Relaxed structures from a DFT study of the aqueous equilibrium [Y(H2O)8]³⁺ + SO4²⁻ ⇌ [Y(SO4)(H2O)7]⁺ + H2O; ligand, in any protonation state: sulfate

They can include metastable forms and fragments. Learned potentials proposed many of the starting structures.

A dissolved species (14 H, 11 O, 1 S and 1 Y atoms, charge +1, singlet), relaxed in B3LYP-D4 in a continuum of water:
27
pbc="F F F"
Y -0.053 0.28 -0.209
O 0.149 -0.445 1.955
S 0.124 -1.785 2.662
O 1.181 -2.633 2.046
O 0.369 -1.584 4.091
O -1.214 -2.388 2.418
O 2.316 0.646 0.083
O -1.916 -1.188 0.143
O -0.504 -0.536 -2.444
O 0.538 2.172 -1.636
O -2.079 1.428 -0.834
O 1.099 -1.807 -0.48
O -0.043 2.196 1.249
H 0.334 3.031 0.927
H -0.947 0.087 -3.041
H 0.008 2.311 -2.437
H 2.688 1.541 0.055
H -2.886 1.078 -0.422
H -1.79 -1.741 0.962
H 0.667 -2.473 -1.036
H -2.123 2.392 -0.73
H 1.463 2.22 -1.926
H 0.347 2.042 2.124
H -2.142 -1.798 -0.576
H 1.231 -2.239 0.411
H 0.249 -0.887 -2.947
H 2.935 0.081 -0.407

A dissolved species (16 H, 12 O, 1 S and 1 Y atoms, charge +1, singlet), relaxed in B3LYP-D4 in a continuum of water:
30
pbc="F F F"
Y 0.24 0.062 0.292
O -0.328 0.04 -1.973
S -1.617 -0.358 -2.655
O -2.664 0.603 -2.222
O -1.43 -0.344 -4.105
O -1.961 -1.729 -2.166
O -1.604 1.687 0.042
O 1.664 1.43 1.719
O 0.4 -2.311 -0.601
O 1.016 -1.502 1.982
O -0.808 0.586 2.473
O -1.845 -1.18 0.488
O 1.196 1.997 -0.913
O 2.496 -0.437 -0.493
H -2.095 1.423 -0.78
H -1.298 2.593 -0.118
H 1.55 1.3 2.674
H 2.621 1.429 1.558
H 1.234 -2.396 -1.09
H -0.3 -2.409 -1.279
H 1.713 -1.209 2.589
H 1.303 -2.364 1.64
H -1.639 1.066 2.327
H -1.043 -0.185 3.012
H -2.589 -0.681 0.857
H -2.145 -1.512 -0.393
H 0.707 2.099 -1.746
H 1.162 2.862 -0.475
H 2.985 0.358 -0.758
H 3.081 -0.918 0.113

A dissolved species (12 H, 10 O, 1 S and 1 Y atoms, charge +1, singlet), relaxed in B3LYP-D4 in a continuum of water:
24
pbc="F F F"
Y 0.156 -0.022 -0.008
O -1.219 -1.016 1.627
S -1.778 0.249 2.249
O -0.855 1.304 1.676
O -1.716 0.209 3.703
O -3.146 0.47 1.744
O -2.114 0.281 -0.873
O 2.084 1.059 0.933
O 1.735 -0.236 -1.796
O 1.541 -1.733 0.949
O -0.477 -1.972 -1.265
O 0.179 2.182 -0.99
H 2.933 0.589 0.946
H 2.245 -2.12 0.404
H -0.567 2.756 -0.753
H -2.749 0.401 -0.131
H -0.021 -2.806 -1.07
H 1.491 -0.694 -2.616
H 2.281 1.961 0.634
H -2.222 1.063 -1.437
H 0.256 2.239 -1.956
H 1.081 -2.483 1.359
H 2.308 0.503 -2.055
H -1.425 -2.181 -1.275

A dissolved species (10 H, 9 O, 1 S and 1 Y atoms, charge +1, singlet), relaxed in B3LYP-D4 in a continuum of water:
21
pbc="F F F"
Y 0.115 0.198 -0.163
O -1.488 -1.512 0.009
S -2.106 -1.084 1.327
O -1.534 0.317 1.479
O -3.559 -1.065 1.261
O -1.588 -1.935 2.409
O 0.31 2.416 0.607
O -1.176 1.208 -1.855
O 0.703 -1.329 -1.866
O 2.394 0.686 -0.588
O 1.047 -1.07 1.63
H -1.718 0.665 -2.45
H 2.978 -0.005 -0.941
H 1.771 -1.687 1.437
H 0.035 -1.954 -2.191
H 1.147 2.908 0.575
H -0.144 2.696 1.419
H 2.92 1.176 0.065
H 0.375 -1.578 2.134
H 1.219 -1.053 -2.641
H -1.7 2.002 -1.658

A dissolved species with 12 outer waters (38 H, 23 O, 1 S and 1 Y atoms, charge +1, singlet), relaxed in B3LYP-D4 in a continuum of water:
63
pbc="F F F"
Y -0.489 0.255 -0.315
O -0.385 -0.69 1.755
S -0.465 -1.988 2.496
O 0.701 -2.818 2.095
O -0.447 -1.687 3.936
O -1.725 -2.675 2.103
O 1.818 0.482 0.228
O -2.439 -1.124 -0.073
O -0.737 -0.299 -2.701
O 0.48 2.168 -1.535
O -2.45 1.519 -1.102
O 0.505 -1.948 -0.701
O -0.671 1.995 1.367
H -0.037 2.748 1.202
H -0.935 0.506 -3.227
H -0.08 2.425 -2.299
H 2.418 0.643 -0.53
H -3.201 0.914 -1.209
H -2.331 -1.806 0.627
H -0.061 -2.685 -1.083
H -2.763 2.209 -0.453
H 1.351 1.907 -1.922
H -0.511 1.686 2.29
H -2.734 -1.576 -0.896
H 0.846 -2.311 0.141
H 0.111 -0.662 -3.051
H 2.266 -0.161 0.829
O 2.903 -1.218 2.042
H 3.734 -1.693 1.897
H 2.194 -1.904 2.113
O 1.027 3.916 0.618
H 1.883 3.647 1.035
H 0.997 3.463 -0.249
O -1.653 -5.038 0.72
H -1.691 -4.22 1.271
H -2.54 -5.425 0.778
O -2.796 -2.109 -2.6
H -3.525 -2.026 -3.232
H -2.12 -1.437 -2.852
O -0.163 1.144 3.977
H -0.35 0.182 4.065
H -0.537 1.564 4.766
O 2.863 1.05 -2.243
H 2.648 0.195 -2.687
H 3.694 1.372 -2.623
O 1.788 -1.316 -3.041
H 2.098 -2.043 -3.601
H 1.57 -1.711 -2.165
O 3.304 3.167 1.96
H 3.065 2.399 2.543
H 4.004 2.833 1.379
O -0.93 -3.949 -1.691
H -1.702 -3.479 -2.07
H -1.26 -4.389 -0.869
O -1.428 2.251 -3.519
H -2.078 2.2 -2.785
H -1.826 2.782 -4.223
O -3.067 3.216 0.876
H -2.21 2.891 1.242
H -2.928 4.158 0.695
O 2.612 1.1 3.607
H 1.645 1.149 3.775
H 2.739 0.258 3.119

A dissolved species with 12 outer waters (40 H, 24 O, 1 S and 1 Y atoms, charge +1, singlet), relaxed in B3LYP-D4 in a continuum of water:
66
pbc="F F F"
Y -0.077 -0.885 0.71
O -0.968 -0.292 -1.436
S -2.324 -0.064 -2.039
O -3.073 0.88 -1.146
O -2.169 0.509 -3.379
O -3.042 -1.363 -2.075
O -1.898 0.637 1.293
O 1.207 0.098 2.516
O 0.422 -2.793 -0.767
O 0.86 -2.839 1.925
O -1.198 -1.334 2.972
O -2.038 -2.279 0.397
O 0.536 1.482 0.029
O 2.235 -0.832 0.119
H -2.415 0.843 0.481
H -1.581 1.491 1.623
H 0.7 0.579 3.209
H 1.962 0.666 2.25
H 1.265 -2.762 -1.268
H -0.259 -3.062 -1.433
H 1.664 -2.652 2.435
H 1.129 -3.459 1.227
H -2.174 -1.418 2.88
H -0.889 -2.176 3.338
H -2.753 -2.16 1.066
H -2.476 -2.151 -0.47
H -0.201 2.106 -0.183
H 1.108 1.958 0.65
H 2.784 -0.06 0.401
H 2.62 -1.228 -0.691
O -0.569 0.927 4.444
H -0.973 0.122 4.047
H -1.164 1.652 4.198
O 3.632 3.225 -0.753
H 3.008 2.884 -1.436
H 3.297 4.105 -0.523
O -1.484 3.152 -0.808
H -1.843 3.868 -0.264
H -2.212 2.499 -0.914
O -0.572 2.909 -3.455
H -1.074 2.074 -3.56
H -0.881 3.234 -2.583
O -1.416 -3.528 -2.67
H -2.041 -2.771 -2.609
H -1.017 -3.456 -3.55
O 3.379 1.336 1.253
H 4.252 1.24 1.701
H 3.483 2.061 0.59
O -5.163 -0.087 0.465
H -4.478 0.257 -0.151
H -5.616 0.701 0.801
O 1.074 -0.537 -3.447
H 1.461 0.338 -3.213
H 0.328 -0.604 -2.815
O 1.809 1.93 -2.398
H 1.064 2.384 -2.861
H 1.398 1.659 -1.544
O 2.723 -2.196 -2.169
H 2.211 -1.619 -2.799
H 3.433 -2.625 -2.668
O -3.879 -1.631 2.306
H -4.402 -1.036 1.708
H -4.493 -2.309 2.625
O 5.815 1.064 2.532
H 6.22 0.194 2.393
H 5.734 1.142 3.496
